Relaxed structures from a DFT study of these cases:
- MoCl5 adsorbed on a full inhibitor layer of butanethiol (bound by BuSH + OH* → C4H9S* + H2O; 5.6 per nm²) on Cu2O(100) with 5.6 bridging OH per nm² (a model of copper's native oxide)
- the reaction [C4H9S]* + MoCl5 → Cl* + [C4H9S]MoCl4 at a full inhibitor layer of butanethiol (bound by BuSH + OH* → C4H9S* + H2O; 5.6 per nm²) on Cu2O(100) with 5.6 bridging OH per nm² (a model of copper's native oxide)
- MoCl5 adsorbed on a full inhibitor layer of butanethiol (bound by BuSH + OH* → C4H9S* + H2O; 5.6 per nm²), less one molecule per cell, on Cu2O(100) with 5.6 bridging OH per nm² (a model of copper's native oxide)
- the reaction O-H* + MoCl5 → O-MoCl4* + HCl at a full inhibitor layer of butanethiol (bound by BuSH + OH* → C4H9S* + H2O; 5.6 per nm²), less one molecule per cell, on Cu2O(100) with 5.6 bridging OH per nm² (a model of copper's native oxide)
- the reaction [C4H9S]* + MoCl5 → Cl* + [C4H9S]MoCl4 at a full inhibitor layer of butanethiol (bound by BuSH + OH* → C4H9S* + H2O; 5.6 per nm²), less one molecule per cell, on Cu2O(100) with 5.6 bridging OH per nm² (a model of copper's native oxide)

They can include metastable forms and reference structures, such as a clean host or a free molecule. Learned potentials proposed many of the starting structures, and made any amorphous part.

A slab (C32Cl5Cu64H80MoO32S8, net moment 3 μB), relaxed in r2SCAN+rVV10 with the first 56 atoms held:
222
Lattice="11.9648 0 0 0 11.9648 0 0 0 32.5" pbc="T T F"
H 2.984 0.804 6.008
H 8.967 0.816 6.012
H 5.975 3.802 6.002
H 11.955 3.81 6.005
H 2.991 6.791 6.003
H 8.97 6.787 6
H 5.982 9.79 6.003
H 11.963 9.783 6.015
O 5.976 2.989 6.521
O 11.957 2.994 6.521
O 2.989 5.976 6.522
O 8.971 5.975 6.521
O 5.98 8.975 6.521
O 11.962 8.967 6.53
O 2.984 11.954 6.526
O 8.966 11.963 6.525
Cu 1.565 0.014 7.71
Cu 4.402 0.014 7.711
Cu 7.549 0.019 7.711
Cu 10.384 0.017 7.71
Cu 1.411 3.013 7.706
Cu 4.558 3.011 7.706
Cu 7.394 3.013 7.707
Cu 10.54 3.014 7.707
Cu 1.57 6.001 7.707
Cu 4.406 5.999 7.708
Cu 7.552 5.999 7.706
Cu 10.388 6.001 7.708
Cu 1.416 8.988 7.714
Cu 4.563 8.997 7.707
Cu 7.397 8.995 7.708
Cu 10.542 8.988 7.713
O 5.975 0.001 8.656
O 2.984 2.989 8.651
O 8.967 2.991 8.653
O 5.98 5.982 8.652
O 11.962 5.983 8.652
O 2.992 8.972 8.655
O 8.968 8.971 8.656
O 11.957 11.963 8.655
Cu 2.983 1.487 9.713
Cu 5.978 1.505 9.71
Cu 8.969 1.488 9.714
Cu 11.959 1.503 9.708
Cu 2.985 4.491 9.708
Cu 5.98 4.481 9.716
Cu 8.97 4.493 9.71
Cu 11.96 4.482 9.714
Cu 2.989 7.469 9.715
Cu 5.978 7.486 9.708
Cu 8.969 7.469 9.718
Cu 11.961 7.485 9.71
Cu 2.986 10.476 9.71
Cu 5.977 10.463 9.717
Cu 8.969 10.476 9.71
Cu 11.958 10.46 9.715
O 8.994 0 10.799
O 0.135 2.991 10.783
O 5.923 2.994 10.786
O 2.972 5.97 10.79
O 8.955 5.982 10.784
O 6.055 8.971 10.799
O 11.779 8.97 10.775
O 3.045 11.959 10.793
Cu 1.353 8.964 11.746
Cu 4.435 8.963 11.684
Cu 10.517 0.039 11.834
Cu 7.48 2.97 11.754
Cu 10.59 2.967 11.821
Cu 1.469 5.96 11.844
Cu 4.513 5.976 11.792
Cu 7.455 6.028 11.835
Cu 10.444 5.96 11.842
Cu 4.565 11.941 11.849
Cu 1.561 0.025 11.88
Cu 1.609 2.889 11.888
Cu 4.478 2.917 11.917
Cu 7.547 9.111 11.886
Cu 7.502 11.95 11.892
Cu 10.381 9.103 11.96
O 9.017 2.917 12.732
O 2.896 8.933 12.688
O 0.047 0.144 12.891
O 11.935 5.929 12.887
O 5.974 6.003 12.882
O 6.015 11.9 12.914
O 3.043 2.772 13.03
O 8.943 9.235 13.08
Cu 0.048 4.216 13.704
Cu 2.775 7.315 13.66
Cu 3.251 1.087 13.831
Cu 9.16 1.326 13.771
Cu 6.319 4.444 13.796
Cu 2.707 10.426 13.819
Cu 6.38 1.426 13.889
Cu 9.239 4.391 13.864
Cu 9.234 7.594 13.941
Cu 0.111 10.489 13.85
Cu 11.944 7.445 13.984
Cu 11.79 1.636 14.165
Cl 5.881 9.172 14.223
Cu 9.236 10.729 14.233
Cu 2.662 4.21 14.266
Cu 5.165 7.126 14.319
S 7.07 2.999 15.144
S 3.544 5.944 15.155
S 9.678 5.955 15.244
S 0.932 3.09 15.341
S 0.687 8.98 15.273
S 10.257 0.318 15.366
S 3.398 11.628 15.441
H 7.454 5.602 16.123
Cu 5.052 10.258 16.13
Cl 8.479 9.246 16.233
H 4.66 1.812 16.25
H 1.593 6.293 16.449
H 1.196 11.799 16.413
H 4.236 3.478 16.539
H 10.925 3.697 16.571
C 8.387 5.962 16.564
H 10.834 9.811 16.629
Cl 6.644 11.853 16.591
H 8.546 1.317 16.726
C 2.65 6.441 16.675
C 2.202 0.06 16.777
C 6.303 3.066 16.807
C 0.023 3.751 16.806
H 8.251 7.008 16.825
H 2.806 7.515 16.801
H 2.272 1.139 16.914
C 9.581 1.052 16.916
C 4.851 2.658 16.913
H 0.266 4.811 16.884
C 11.773 9.317 16.865
H 10.137 1.98 17.035
H 6.442 4.089 17.149
H 0.458 10.048 17.345
H 6.933 2.424 17.424
H 8.816 4.102 17.582
H 3.069 4.573 17.624
H 0.286 7.326 17.584
H 10.545 7.735 17.638
S 5.316 8.603 17.611
C 8.798 5.178 17.796
C 11.55 8.135 17.799
H 0.174 1.928 17.926
C 3.087 5.635 17.881
H 2.414 10.214 17.914
Mo 7.06 10.032 18.008
H 9.275 11.172 17.993
C 0.371 2.995 18.074
H 9.819 5.463 18.074
H 4.128 5.875 18.128
C 2.557 11.291 18.056
C 9.724 0.197 18.157
C 4.478 2.26 18.35
H 1.446 3.079 18.266
H 3.623 11.434 18.263
H 10.783 11.944 18.341
H 4.736 1.208 18.491
H 3.392 2.332 18.465
H 6.837 5.216 18.701
H 1.153 5.592 18.744
H 3.34 8.176 18.843
C 7.865 5.477 18.969
H 10.485 3.438 19.05
C 2.16 5.857 19.068
H 7.863 6.556 19.139
C 4.295 8.609 19.138
H 0.687 11.584 19.092
H 8.037 1.016 19.217
H 1.839 0.92 19.291
C 11.549 3.486 19.285
H 2.102 6.917 19.323
C 11.712 8.582 19.253
C 1.75 11.796 19.25
C 9.116 0.899 19.369
H 9.526 1.908 19.41
H 5.007 4.119 19.38
H 0.79 8.883 19.41
H 11.109 9.482 19.413
H 4.144 9.643 19.426
H 6.229 2.851 19.491
C 5.155 3.042 19.47
H 11.746 4.546 19.465
Cl 8.41 8.974 19.56
Cl 6.033 11.235 19.8
H 5.07 6.779 19.989
H 8.262 3.679 20.131
H 2.579 3.99 20.083
H 10.302 7.175 20.096
C 8.255 4.764 20.257
C 2.526 5.056 20.306
H 0.018 6.671 20.263
C 11.316 7.533 20.283
C 4.956 7.834 20.263
H 11.639 1.628 20.394
H 4.761 2.731 20.441
H 5.963 8.225 20.424
C 11.835 2.689 20.549
H 9.253 5.067 20.585
H 2.075 10.134 20.619
C 2.195 11.219 20.586
C 9.364 0.2 20.7
H 3.497 5.353 20.701
H 8.766 11.262 20.795
H 3.248 11.443 20.775
H 10.415 11.882 20.81
H 0.911 2.789 20.859
H 7.556 4.999 21.062
H 1.788 5.197 21.1
H 11.338 7.947 21.293
H 11.206 3.024 21.377
H 3.136 7.625 21.419
H 1.607 11.638 21.405
H 9.109 0.859 21.532
C 4.169 7.964 21.564
H 4.113 9.024 21.831
H 4.872 6.115 22.461
C 4.822 7.181 22.695
H 5.844 7.529 22.862
H 4.271 7.292 23.63

A slab (C28ClCu64H71O32S7), relaxed in r2SCAN+rVV10 with the first 56 atoms held:
203
Lattice="11.9648 0 0 0 11.9648 0 0 0 32.5" pbc="T T F"
H 2.984 0.804 6.008
H 8.967 0.816 6.012
H 5.975 3.802 6.002
H 11.955 3.81 6.005
H 2.991 6.791 6.003
H 8.97 6.787 6
H 5.982 9.79 6.003
H 11.963 9.783 6.015
O 5.976 2.989 6.521
O 11.957 2.994 6.521
O 2.989 5.976 6.522
O 8.971 5.975 6.521
O 5.98 8.975 6.521
O 11.962 8.967 6.53
O 2.984 11.954 6.526
O 8.966 11.963 6.525
Cu 1.565 0.014 7.71
Cu 4.402 0.014 7.711
Cu 7.549 0.019 7.711
Cu 10.384 0.017 7.71
Cu 1.411 3.013 7.706
Cu 4.558 3.011 7.706
Cu 7.394 3.013 7.707
Cu 10.54 3.014 7.707
Cu 1.57 6.001 7.707
Cu 4.406 5.999 7.708
Cu 7.552 5.999 7.706
Cu 10.388 6.001 7.708
Cu 1.416 8.988 7.714
Cu 4.563 8.997 7.707
Cu 7.397 8.995 7.708
Cu 10.542 8.988 7.713
O 5.975 0.001 8.656
O 2.984 2.989 8.651
O 8.967 2.991 8.653
O 5.98 5.982 8.652
O 11.962 5.983 8.652
O 2.992 8.972 8.655
O 8.968 8.971 8.656
O 11.957 11.963 8.655
Cu 2.983 1.487 9.713
Cu 5.978 1.505 9.71
Cu 8.969 1.488 9.714
Cu 11.959 1.503 9.708
Cu 2.985 4.491 9.708
Cu 5.98 4.481 9.716
Cu 8.97 4.493 9.71
Cu 11.96 4.482 9.714
Cu 2.989 7.469 9.715
Cu 5.978 7.486 9.708
Cu 8.969 7.469 9.718
Cu 11.961 7.485 9.71
Cu 2.986 10.476 9.71
Cu 5.977 10.463 9.717
Cu 8.969 10.476 9.71
Cu 11.958 10.46 9.715
O 0 2.989 10.789
O 5.986 2.991 10.794
O 2.998 5.977 10.792
O 8.978 5.979 10.792
O 5.958 8.972 10.784
O 11.944 8.97 10.788
O 3.044 11.962 10.793
O 8.957 11.962 10.79
Cu 10.474 0 11.823
Cu 1.503 3.006 11.845
Cu 1.478 8.94 11.843
Cu 4.534 0.015 11.875
Cu 7.499 0.013 11.907
Cu 4.514 3.004 11.888
Cu 7.472 3.001 11.871
Cu 10.484 2.998 11.873
Cu 1.518 5.965 11.88
Cu 4.495 5.977 11.859
Cu 7.502 5.98 11.881
Cu 10.476 5.969 11.855
Cu 4.502 8.944 11.902
Cu 7.426 8.978 11.879
Cu 10.453 8.968 11.856
Cu 1.547 11.961 11.851
O 2.992 3.032 12.906
O 8.975 3.018 12.911
O 0.004 5.956 12.912
O 5.993 6.012 12.913
O 2.966 8.898 12.9
O 8.941 8.97 12.896
O 0.018 11.963 12.857
O 6.012 0.012 12.967
Cu 6.004 7.653 13.807
Cu 5.965 10.285 13.789
Cu 9.159 1.436 13.875
Cu 0.198 1.536 13.891
Cu 3.133 1.453 13.884
Cu 6.14 1.604 13.945
Cu 0.163 4.389 13.906
Cu 6.112 4.459 13.935
Cu 9.13 4.578 13.923
Cu 3.14 7.355 13.931
Cu 9.198 7.405 13.864
Cu 0.154 7.52 13.917
Cu 0.153 10.393 13.854
Cu 3.179 10.474 13.869
Cu 9.24 10.524 13.868
Cu 3.177 4.566 13.952
S 3.672 11.948 15.318
S 9.607 0.001 15.383
S 0.642 2.959 15.41
S 6.606 3.052 15.45
S 9.628 6.018 15.412
S 0.629 8.989 15.384
S 3.638 5.978 15.48
Cl 6.261 8.967 15.495
H 7.245 11.793 15.896
H 10.306 2.706 16.142
H 4.313 2.919 16.235
H 1.321 5.803 16.18
H 7.33 5.88 16.206
H 10.304 8.819 16.154
H 1.438 11.66 16.207
C 8.141 11.941 16.503
C 11.241 2.959 16.648
C 11.247 9.082 16.64
C 5.276 3.056 16.734
C 2.254 6.043 16.697
C 8.281 6.156 16.668
C 2.408 11.897 16.651
H 8.082 0.976 16.933
H 8.227 7.211 16.947
H 11.187 10.132 16.937
H 11.158 3.987 17.005
H 2.199 7.083 17.022
H 2.353 0.944 17.058
H 8.37 9.897 17.084
H 5.504 1.003 17.218
H 5.288 4.054 17.176
H 2.811 9.885 17.273
H 11.587 0.975 17.38
H 2.536 4.08 17.52
H 11.514 7.139 17.5
H 8.562 4.229 17.561
C 8.253 10.871 17.57
C 5.53 1.957 17.75
C 2.801 10.888 17.714
C 11.539 1.994 17.78
C 11.534 8.184 17.827
H 6.125 10.826 17.829
C 2.485 5.115 17.876
C 8.603 5.282 17.865
H 3.825 11.09 18.048
H 6.543 2.064 18.157
H 0.562 2.215 18.201
H 9.634 5.475 18.188
H 0.582 8.38 18.196
H 9.153 11.034 18.173
H 3.452 5.343 18.339
H 9.497 1.886 18.446
H 0.414 5.011 18.443
H 3.521 2.131 18.524
C 7.017 10.84 18.466
H 9.52 8.209 18.587
H 0.839 10.704 18.577
H 6.628 5.334 18.719
H 6.976 8.708 18.797
C 4.528 1.935 18.908
C 10.488 2.068 18.881
C 1.374 5.256 18.912
C 1.859 10.927 18.911
C 7.66 5.523 19.038
C 10.532 8.4 18.957
H 6.966 11.763 19.055
H 1.299 6.306 19.211
H 4.501 0.923 19.326
H 10.458 3.087 19.284
H 7.703 6.58 19.324
H 10.548 9.456 19.252
H 1.826 11.947 19.313
C 6.99 9.629 19.386
H 10.776 0.052 19.626
H 2.334 8.933 19.627
H 4.911 3.944 19.656
H 1.673 3.338 19.889
H 10.799 6.471 19.918
C 10.745 1.076 20.007
C 4.864 2.916 20.022
H 7.98 3.596 19.978
H 6.102 9.629 20.021
H 7.869 9.599 20.036
C 2.272 9.957 20.009
C 1.575 4.395 20.15
C 8.005 4.656 20.241
C 10.808 7.532 20.177
H 3.258 10.215 20.405
H 11.705 1.273 20.49
H 5.836 2.676 20.459
H 9.01 4.881 20.605
H 11.788 7.756 20.607
H 2.481 4.686 20.684
H 9.968 1.127 20.772
H 4.122 2.883 20.82
H 0.734 4.492 20.84
H 1.564 9.963 20.84
H 10.057 7.692 20.954
H 7.306 4.812 21.064

A slab (C28Cl5Cu64H72MoO33S7, net moment 1 μB), relaxed in r2SCAN+rVV10 with the first 56 atoms held:
210
Lattice="11.9648 0 0 0 11.9648 0 0 0 32.5" pbc="T T F"
H 2.984 0.804 6.008
H 8.967 0.816 6.012
H 5.975 3.802 6.002
H 11.955 3.81 6.005
H 2.991 6.791 6.003
H 8.97 6.787 6
H 5.982 9.79 6.003
H 11.963 9.783 6.015
O 5.976 2.989 6.521
O 11.957 2.994 6.521
O 2.989 5.976 6.522
O 8.971 5.975 6.521
O 5.98 8.975 6.521
O 11.962 8.967 6.53
O 2.984 11.954 6.526
O 8.966 11.963 6.525
Cu 1.565 0.014 7.71
Cu 4.402 0.014 7.711
Cu 7.549 0.019 7.711
Cu 10.384 0.017 7.71
Cu 1.411 3.013 7.706
Cu 4.558 3.011 7.706
Cu 7.394 3.013 7.707
Cu 10.54 3.014 7.707
Cu 1.57 6.001 7.707
Cu 4.406 5.999 7.708
Cu 7.552 5.999 7.706
Cu 10.388 6.001 7.708
Cu 1.416 8.988 7.714
Cu 4.563 8.997 7.707
Cu 7.397 8.995 7.708
Cu 10.542 8.988 7.713
O 5.975 0.001 8.656
O 2.984 2.989 8.651
O 8.967 2.991 8.653
O 5.98 5.982 8.652
O 11.962 5.983 8.652
O 2.992 8.972 8.655
O 8.968 8.971 8.656
O 11.957 11.963 8.655
Cu 2.983 1.487 9.713
Cu 5.978 1.505 9.71
Cu 8.969 1.488 9.714
Cu 11.959 1.503 9.708
Cu 2.985 4.491 9.708
Cu 5.98 4.481 9.716
Cu 8.97 4.493 9.71
Cu 11.96 4.482 9.714
Cu 2.989 7.469 9.715
Cu 5.978 7.486 9.708
Cu 8.969 7.469 9.718
Cu 11.961 7.485 9.71
Cu 2.986 10.476 9.71
Cu 5.977 10.463 9.717
Cu 8.969 10.476 9.71
Cu 11.958 10.46 9.715
O 8.918 0 10.789
O 6.052 2.989 10.807
O 11.827 2.989 10.776
O 3.066 5.975 10.792
O 8.92 5.979 10.795
O 5.994 8.973 10.777
O 11.921 8.971 10.774
O 3.129 11.96 10.787
Cu 1.416 2.996 11.743
Cu 10.457 0.001 11.788
Cu 4.53 2.981 11.844
Cu 1.542 5.985 11.832
Cu 10.434 5.981 11.832
Cu 1.481 8.907 11.775
Cu 4.493 8.886 11.803
Cu 7.469 8.967 11.849
Cu 10.444 8.955 11.848
Cu 1.592 11.927 11.796
Cu 4.608 0.043 11.9
Cu 7.507 3.015 11.942
Cu 10.396 3.021 11.936
Cu 4.541 5.904 11.907
Cu 7.483 5.858 11.931
Cu 7.505 0.095 11.954
O 2.935 3.006 12.745
O 0.001 6.01 12.821
O 2.983 8.803 12.795
O 0.039 11.919 12.758
O 8.953 8.957 12.892
O 6.011 5.754 13.017
O 6.048 0.16 13.056
O 8.952 3.067 13.06
Cu 2.943 1.39 13.709
Cu 0.185 4.423 13.806
Cu 2.875 4.57 13.809
Cu 2.901 10.339 13.848
Cu 0.219 10.359 13.805
Cu 9.321 10.533 13.823
Cu 0.136 1.466 13.873
Cu 2.893 7.294 13.884
Cu 6.378 7.325 13.936
Cu 9.257 7.401 13.895
Cu 6.355 10.547 13.997
Cu 9.34 1.512 14.072
Cu 5.539 1.604 14.122
Cu 5.605 4.29 14.079
Cu 0.047 7.448 14.071
Cu 9.294 4.565 14.18
S 3.543 11.878 15.134
S 0.83 2.962 15.228
S 6.868 8.914 15.255
S 0.887 8.98 15.312
S 10.121 11.879 15.272
O 5.167 2.983 15.405
S 3.445 5.913 15.38
S 10.145 6.14 15.377
H 4.211 3.045 15.583
Cl 8.16 2.907 15.971
H 1.433 11.961 16.286
H 10.708 9.188 16.371
H 10.729 2.81 16.489
H 1.307 6.242 16.473
H 4.865 9.456 16.498
H 8.063 11.855 16.518
C 2.471 0.103 16.611
C 11.727 3.186 16.72
H 8.176 6.515 16.707
H 5.307 7.749 16.652
C 5.692 8.768 16.677
C 11.726 9.363 16.722
H 11.66 4.266 16.848
C 2.246 5.771 16.773
C 9.073 11.537 16.759
H 2.629 1.133 16.937
H 2.086 4.701 16.905
C 9.237 6.577 16.934
H 9.067 10.449 16.86
H 11.837 10.435 16.898
Cl 6.172 5.303 17.143
H 9.489 7.623 17.116
Cl 5.924 0.641 17.209
Mo 6.133 2.969 17.336
H 2.61 10.079 17.436
C 2.837 11.111 17.729
H 11.862 7.517 17.809
H 9.49 1.318 17.938
H 0.29 1.445 17.86
C 0.363 2.532 17.947
H 9.368 4.661 17.902
H 3.913 11.167 17.91
C 9.574 0.231 18.029
H 1.43 2.767 18.005
C 2.839 6.365 18.037
H 2.886 7.458 17.957
H 7.358 8.519 18.013
C 0.06 8.584 17.984
C 6.405 9.059 17.984
H 6.641 10.126 18.042
C 9.604 5.707 18.12
H 3.868 6.012 18.139
H 10.637 0.003 18.175
Cl 3.955 3.071 18.292
H 10.685 5.761 18.294
H 1.112 8.701 18.256
H 10.091 8.932 18.855
H 1.024 11.397 18.864
C 2.106 11.493 19.013
H 4.558 9.063 19.087
C 11.142 9.076 19.128
H 7.75 0.112 19.158
H 2.295 0.587 19.213
H 10.582 2.768 19.2
C 11.651 3.005 19.229
H 7.795 5.98 19.25
H 1.039 6.314 19.239
H 5.444 7.555 19.176
C 5.564 8.643 19.186
H 11.273 10.156 19.236
H 8.726 10.625 19.236
C 8.779 11.718 19.245
H 11.715 4.095 19.275
H 2.002 4.848 19.286
C 2.067 5.94 19.281
Cl 7.227 2.919 19.354
C 8.868 6.14 19.391
H 9.005 7.216 19.541
H 2.416 9.601 20.033
C 2.541 10.671 20.216
H 11.309 7.32 20.389
H 3.596 10.845 20.442
H 0.263 1.326 20.478
C 0.327 2.416 20.477
H 1.385 2.685 20.535
H 9.159 4.319 20.529
C 11.429 8.401 20.459
C 6.179 9.092 20.504
H 6.27 10.18 20.543
C 9.373 0.219 20.566
H 9.422 1.309 20.613
C 9.337 5.389 20.632
C 2.743 6.404 20.563
H 2.865 7.49 20.581
H 7.18 8.671 20.631
H 3.737 5.958 20.65
H 10.387 11.797 20.704
H 10.405 5.53 20.81
H 0.486 8.599 20.789
H 1.961 10.927 21.105
H 10.749 8.759 21.235
H 11.799 2.778 21.381
H 2.167 6.118 21.445
H 5.574 8.773 21.355
H 8.769 11.843 21.409
H 8.802 5.733 21.519

A slab (C28Cl5Cu64H72MoO33S7, net moment 2.3 μB), relaxed in r2SCAN+rVV10 with the first 56 atoms held:
210
Lattice="11.9648 0 0 0 11.9648 0 0 0 32.5" pbc="T T F"
H 2.984 0.804 6.008
H 8.967 0.816 6.012
H 5.975 3.802 6.002
H 11.955 3.81 6.005
H 2.991 6.791 6.003
H 8.97 6.787 6
H 5.982 9.79 6.003
H 11.963 9.783 6.015
O 5.976 2.989 6.521
O 11.957 2.994 6.521
O 2.989 5.976 6.522
O 8.971 5.975 6.521
O 5.98 8.975 6.521
O 11.962 8.967 6.53
O 2.984 11.954 6.526
O 8.966 11.963 6.525
Cu 1.565 0.014 7.71
Cu 4.402 0.014 7.711
Cu 7.549 0.019 7.711
Cu 10.384 0.017 7.71
Cu 1.411 3.013 7.706
Cu 4.558 3.011 7.706
Cu 7.394 3.013 7.707
Cu 10.54 3.014 7.707
Cu 1.57 6.001 7.707
Cu 4.406 5.999 7.708
Cu 7.552 5.999 7.706
Cu 10.388 6.001 7.708
Cu 1.416 8.988 7.714
Cu 4.563 8.997 7.707
Cu 7.397 8.995 7.708
Cu 10.542 8.988 7.713
O 5.975 0.001 8.656
O 2.984 2.989 8.651
O 8.967 2.991 8.653
O 5.98 5.982 8.652
O 11.962 5.983 8.652
O 2.992 8.972 8.655
O 8.968 8.971 8.656
O 11.957 11.963 8.655
Cu 2.983 1.487 9.713
Cu 5.978 1.505 9.71
Cu 8.969 1.488 9.714
Cu 11.959 1.503 9.708
Cu 2.985 4.491 9.708
Cu 5.98 4.481 9.716
Cu 8.97 4.493 9.71
Cu 11.96 4.482 9.714
Cu 2.989 7.469 9.715
Cu 5.978 7.486 9.708
Cu 8.969 7.469 9.718
Cu 11.961 7.485 9.71
Cu 2.986 10.476 9.71
Cu 5.977 10.463 9.717
Cu 8.969 10.476 9.71
Cu 11.958 10.46 9.715
O 0.041 2.989 10.782
O 5.919 2.991 10.779
O 3.027 5.977 10.792
O 8.958 5.979 10.788
O 0.027 8.969 10.796
O 5.96 8.97 10.795
O 3.008 11.961 10.793
O 8.955 11.962 10.786
Cu 7.427 2.984 11.813
Cu 10.495 2.981 11.817
Cu 10.469 5.976 11.831
Cu 10.455 11.957 11.841
Cu 4.481 0.008 11.893
Cu 7.483 0.007 11.884
Cu 1.512 2.977 11.878
Cu 4.462 2.983 11.891
Cu 1.535 5.977 11.859
Cu 4.499 5.965 11.896
Cu 7.49 5.974 11.891
Cu 1.51 8.964 11.89
Cu 4.496 8.971 11.906
Cu 7.461 8.985 11.855
Cu 10.5 8.986 11.87
Cu 1.517 11.957 11.86
O 8.957 2.97 12.799
O 5.986 0.029 12.935
O 0.01 5.967 12.865
O 8.975 9.016 12.882
O 11.962 11.957 12.873
O 2.983 2.972 12.961
O 5.999 5.96 12.951
O 2.999 8.967 12.96
Cu 9.109 1.446 13.843
Cu 9.133 4.49 13.841
Cu 0.193 1.52 13.917
Cu 6.128 1.582 13.915
Cu 0.189 4.418 13.885
Cu 6.126 4.398 13.917
Cu 3.247 7.401 13.949
Cu 9.09 7.43 13.859
Cu 0.11 7.516 13.895
Cu 0.132 10.408 13.891
Cu 6.172 10.435 13.945
Cu 9.041 10.567 13.928
Cu 3.185 1.421 13.983
Cu 3.187 4.518 13.99
Cu 6.171 7.52 13.968
Cu 3.223 10.507 13.993
O 6.383 2.99 15.086
S 9.557 5.946 15.309
S 9.537 0.073 15.39
S 0.702 2.983 15.368
S 0.536 8.964 15.388
S 6.695 8.992 15.416
S 3.708 5.966 15.46
S 3.704 11.961 15.477
H 5.706 2.983 15.777
H 7.258 5.733 16.069
H 10.167 8.828 16.053
H 10.39 2.821 16.172
H 1.397 5.878 16.176
H 1.402 11.868 16.217
H 7.243 11.92 16.204
H 4.431 8.843 16.258
C 8.209 5.938 16.569
C 11.101 9.017 16.589
C 2.354 0.029 16.74
C 8.199 0.227 16.66
C 11.346 3.039 16.652
C 2.338 6.081 16.694
C 5.393 9.068 16.725
H 8.157 1.285 16.932
H 11.322 4.074 16.996
H 8.172 6.959 16.952
H 2.321 7.125 17.016
H 11.072 10.045 16.955
H 5.371 10.108 17.056
H 2.387 1.037 17.158
H 8.428 3.924 17.28
H 11.245 7.01 17.33
H 11.58 1.054 17.43
H 2.53 9.948 17.369
H 2.53 4.105 17.519
H 5.712 7.095 17.515
H 8.491 10.265 17.541
C 8.5 4.944 17.675
C 11.319 8.032 17.718
C 11.634 2.085 17.795
C 2.545 10.947 17.82
C 2.539 5.144 17.869
C 5.691 8.129 17.876
C 8.532 11.316 17.851
H 9.533 5.078 18.013
H 0.37 8.147 18.106
H 0.692 2.24 18.155
H 9.567 11.509 18.16
H 3.52 5.311 18.329
H 6.689 8.349 18.278
H 3.52 11.082 18.297
H 0.463 5.256 18.413
H 0.47 11.007 18.384
H 9.301 8.134 18.466
H 9.633 2.138 18.572
H 6.531 4.926 18.561
H 3.666 8.032 18.587
H 6.563 11.386 18.737
C 10.652 2.294 18.941
C 7.565 5.12 18.868
C 1.437 5.363 18.905
C 10.322 8.245 18.852
C 1.449 11.057 18.879
Cl 4.713 2.278 19.031
C 4.657 8.275 18.988
C 7.604 11.547 19.037
H 7.597 6.166 19.193
H 10.397 9.281 19.2
H 1.504 0.082 19.344
H 7.664 0.634 19.346
H 10.699 3.341 19.257
H 1.482 6.402 19.252
H 4.611 9.322 19.301
H 1.54 8.986 19.538
H 10.475 6.255 19.712
H 7.854 3.163 19.758
H 1.527 3.382 19.785
H 10.878 0.34 19.866
H 4.991 6.341 19.931
H 7.847 9.593 19.95
C 7.932 4.217 20.035
C 10.535 7.3 20.026
C 1.529 9.992 19.965
C 10.907 1.396 20.144
C 1.523 4.428 20.099
C 4.952 7.4 20.195
C 7.946 10.649 20.218
H 8.957 4.4 20.367
H 11.518 7.452 20.478
H 8.975 10.811 20.55
H 11.887 1.593 20.584
H 5.913 7.664 20.645
H 0.674 10.06 20.641
H 2.434 10.109 20.559
H 2.437 4.599 20.668
H 0.676 4.57 20.775
H 9.783 7.458 20.802
Cl 4.606 11.519 20.835
H 10.153 1.559 20.916
H 7.268 4.384 20.882
H 4.187 7.519 20.965
H 7.284 10.843 21.06
Mo 4.681 1.873 21.279
Cl 4.766 4.171 21.754
Cl 2.675 1.721 22.285
Cl 6.63 1.575 22.364
